Relaxed structures: P6/mmm MgB2(0001) on P-6m2 NbN(10-11)

8 cells of MgB2(0001) on 6 of NbN(10-11), with [1-540] along [11-2-3]; the film is strained by +3.7% and +0.6% in the plane and −0.4% along its normal. The learned potential PET-MAD placed the film on the substrate, for up to three pairs of terminations. DFT then relaxed up to 6 Å on each side of the interface, with the rest of the substrate held and the rest of the film rigid, and the same atoms of each slab alone.

The interface (64 B, 32 Mg, 42 N and 42 Nb atoms), relaxed in r2SCAN+rVV10:
180
Lattice="-2.9481 7.6866 0 -7.3701 -3.8433 0 0 0 40.32" pbc="T T F"
N -7.37 -0.96 7.341
N -4.422 -0.96 7.341
N -8.844 2.883 7.341
N -5.896 2.883 7.341
N -2.948 2.883 7.341
N -4.422 6.727 7.341
Nb -5.889 -2.438 7.586
Nb -7.363 1.405 7.586
Nb -4.415 1.405 7.586
Nb -1.467 1.405 7.586
Nb -5.889 5.249 7.586
Nb -2.941 5.249 7.586
N -7.369 -2.997 9.166
N -8.843 0.846 9.166
N -5.895 0.846 9.166
N -2.947 0.846 9.166
N -7.369 4.689 9.166
N -4.421 4.689 9.166
Nb -7.368 -0.805 9.462
Nb -4.42 -0.805 9.462
Nb -8.842 3.038 9.462
Nb -5.894 3.038 9.462
Nb -2.946 3.038 9.462
Nb -4.42 6.881 9.462
N -5.896 -1.306 11.077
N -2.948 -1.306 11.077
N -7.37 2.537 11.077
N -4.422 2.537 11.077
N -1.474 2.537 11.077
N -2.948 6.381 11.077
Nb -7.369 -2.94 11.391
Nb -8.843 0.904 11.391
Nb -5.895 0.904 11.391
Nb -2.947 0.904 11.391
Nb -7.369 4.747 11.391
Nb -4.421 4.747 11.391
N -7.37 0.394 12.981
N -4.422 0.394 12.981
N -1.474 0.394 12.981
N -8.844 4.238 12.981
N -5.896 4.238 12.981
N -2.948 4.238 12.981
Nb -5.896 -1.245 13.299
Nb -2.948 -1.245 13.299
Nb -7.37 2.599 13.299
Nb -4.422 2.599 13.299
Nb -1.474 2.599 13.299
Nb -2.948 6.442 13.299
N -7.367 -1.747 14.889
N -4.418 -1.745 14.895
N -8.842 2.097 14.883
N -5.893 2.094 14.886
N -2.946 2.094 14.888
N -4.422 5.942 14.888
Nb -7.366 0.452 15.209
Nb -4.419 0.452 15.214
Nb -1.474 0.456 15.207
Nb -8.84 4.3 15.204
Nb -5.894 4.297 15.206
Nb -2.947 4.296 15.206
N -5.883 -0.032 16.828
N -2.94 -0.029 16.821
N -7.368 3.806 16.776
N -4.424 3.805 16.791
N -1.47 3.809 16.808
N -2.945 7.657 16.775
Nb -7.347 -1.666 17.124
Nb -4.406 -1.684 17.147
Nb -8.845 2.137 17.109
Nb -5.896 2.149 17.112
Nb -2.935 2.175 17.117
Nb -4.422 5.988 17.126
N -7.379 1.681 18.544
N -4.415 1.684 18.524
N -1.446 1.7 18.523
N -5.885 -2.174 18.554
N -5.889 5.53 18.573
N -2.958 5.537 18.557
Nb -7.352 -3.831 19.009
Nb -2.866 0.094 19.101
Nb -7.412 3.797 19.067
Nb -4.485 3.824 19.141
Nb -5.834 0.072 19.188
Nb -1.482 3.864 19.188
B -1.183 1.76 20.919
B -5.406 -1.641 21.008
B -7.175 -0.98 21.004
B -4.083 -0.516 21.004
B -4.296 1.267 20.99
B -6.007 1.907 21.016
B -2.913 2.386 20.982
B -1.004 -0.015 21.05
B -7.394 0.755 21.076
B -9.098 1.42 21.113
B -9.266 3.138 21.063
B -6.193 3.66 21.098
B -3.118 4.145 21.106
B -5.197 6.511 21.105
B -8.024 4.332 21.213
B -4.859 4.789 21.215
Mg -6.799 -2.757 22.809
Mg -5.694 0.127 22.837
Mg -2.578 0.619 22.827
Mg -7.681 2.533 22.849
Mg -4.557 3.006 22.849
Mg -1.438 3.481 22.84
Mg -3.451 5.906 22.84
Mg -6.592 5.415 22.86
B -5.368 -1.635 24.567
B -2.233 -1.153 24.576
B -7.09 -0.995 24.571
B -3.958 -0.51 24.578
B -0.823 -0.032 24.573
B -7.389 0.761 24.58
B -4.257 1.243 24.567
B -9.119 1.402 24.58
B -1.125 1.725 24.553
B -5.987 1.885 24.579
B -2.853 2.369 24.571
B -9.419 3.169 24.583
B -6.286 3.648 24.602
B -3.15 4.127 24.596
B -8.011 4.288 24.583
B -4.88 4.768 24.59
Mg -6.778 -2.758 26.339
Mg -5.673 0.124 26.339
Mg -2.541 0.605 26.339
Mg -7.7 2.526 26.339
Mg -4.567 3.006 26.339
Mg -1.435 3.487 26.339
Mg -6.594 5.409 26.339
Mg -3.462 5.889 26.339
B -5.364 -1.639 28.078
B -2.231 -1.159 28.078
B -7.087 -0.995 28.077
B -3.955 -0.515 28.077
B -0.823 -0.035 28.077
B -7.391 0.763 28.078
B -4.258 1.243 28.078
B -9.114 1.407 28.077
B -1.126 1.723 28.078
B -5.982 1.887 28.077
B -2.849 2.367 28.077
B -9.417 3.165 28.078
B -6.285 3.645 28.078
B -3.153 4.126 28.078
B -8.008 4.289 28.077
B -4.876 4.769 28.077
Mg -6.779 -2.756 29.761
Mg -5.674 0.127 29.761
Mg -2.542 0.607 29.761
Mg -7.701 2.529 29.761
Mg -4.568 3.009 29.761
Mg -1.436 3.49 29.761
Mg -6.595 5.411 29.761
Mg -3.463 5.892 29.761
B -5.362 -1.639 31.498
B -2.229 -1.159 31.498
B -7.088 -0.995 31.5
B -3.956 -0.514 31.5
B -0.824 -0.034 31.5
B -7.388 0.763 31.498
B -4.256 1.243 31.498
B -9.115 1.407 31.5
B -1.124 1.724 31.498
B -5.983 1.888 31.5
B -2.851 2.368 31.5
B -9.415 3.165 31.498
B -6.283 3.645 31.498
B -3.151 4.126 31.498
B -8.01 4.29 31.5
B -4.878 4.77 31.5
Mg -6.778 -2.758 33.106
Mg -5.672 0.125 33.106
Mg -2.54 0.605 33.106
Mg -7.699 2.527 33.106
Mg -4.567 3.007 33.106
Mg -1.435 3.488 33.106
Mg -6.594 5.409 33.106
Mg -3.461 5.89 33.106

The strained slab of P6/mmm MgB2(0001) alone (64 B and 32 Mg atoms), relaxed in r2SCAN+rVV10:
96
Lattice="-2.9481 7.6866 0 -7.3701 -3.8433 0 0 0 25.6" pbc="T T F"
B -6.705 0.499 6.701
B -2.394 5.478 6.7
B -7.019 -1.098 6.897
B -1.141 1.739 6.921
B -5.858 1.898 6.9
B -2.776 2.35 6.923
B -9.448 3.232 6.897
B -6.322 3.627 6.923
B -3.239 4.079 6.9
B -7.956 4.239 6.921
B -5.343 -1.608 6.973
B -0.805 -0.102 6.972
B -4.263 1.197 6.977
B -4.834 4.781 6.977
B -2.277 -1.154 7.065
B -3.872 -0.556 7.065
Mg -7.69 2.479 8.588
Mg -1.407 3.498 8.588
Mg -6.76 -2.777 8.652
Mg -2.512 0.609 8.681
Mg -4.549 2.988 8.652
Mg -6.585 5.367 8.681
Mg -5.613 0.093 8.79
Mg -3.484 5.884 8.79
B -5.343 -1.667 10.409
B -7.084 -1.014 10.387
B -3.946 -0.53 10.419
B -0.806 -0.043 10.41
B -7.373 0.746 10.353
B -4.23 1.231 10.409
B -9.094 1.387 10.353
B -1.094 1.714 10.391
B -5.976 1.879 10.388
B -2.834 2.362 10.393
B -9.383 3.147 10.386
B -6.263 3.615 10.393
B -3.121 4.098 10.387
B -8.003 4.262 10.391
B -4.867 4.745 10.409
B -5.151 6.507 10.418
Mg -6.759 -2.777 12.13
Mg -5.654 0.105 12.13
Mg -2.522 0.586 12.13
Mg -7.681 2.507 12.13
Mg -4.548 2.988 12.13
Mg -1.416 3.468 12.13
Mg -6.575 5.39 12.13
Mg -3.443 5.87 12.13
B -5.345 -1.658 13.869
B -7.068 -1.014 13.869
B -3.936 -0.534 13.869
B -0.804 -0.053 13.869
B -7.372 0.744 13.869
B -4.239 1.224 13.869
B -9.095 1.388 13.869
B -1.107 1.705 13.869
B -5.963 1.869 13.869
B -2.83 2.349 13.869
B -9.398 3.146 13.869
B -6.266 3.627 13.869
B -3.134 4.107 13.869
B -7.989 4.271 13.869
B -4.857 4.751 13.869
B -5.161 6.509 13.869
Mg -6.76 -2.775 15.552
Mg -5.655 0.108 15.552
Mg -2.522 0.588 15.552
Mg -7.682 2.51 15.552
Mg -4.549 2.991 15.552
Mg -1.417 3.471 15.552
Mg -6.576 5.393 15.552
Mg -3.444 5.873 15.552
B -5.343 -1.658 17.289
B -7.069 -1.013 17.292
B -3.937 -0.533 17.292
B -0.805 -0.052 17.292
B -7.369 0.744 17.289
B -4.237 1.225 17.289
B -9.096 1.389 17.292
B -1.105 1.705 17.289
B -5.964 1.869 17.292
B -2.832 2.35 17.292
B -9.396 3.146 17.289
B -6.264 3.627 17.289
B -3.131 4.107 17.289
B -7.991 4.271 17.292
B -4.859 4.752 17.292
B -5.158 6.509 17.289
Mg -6.759 -2.776 18.897
Mg -5.653 0.106 18.897
Mg -2.521 0.587 18.897
Mg -7.68 2.508 18.897
Mg -4.548 2.989 18.897
Mg -1.415 3.469 18.897
Mg -6.575 5.391 18.897
Mg -3.442 5.871 18.897
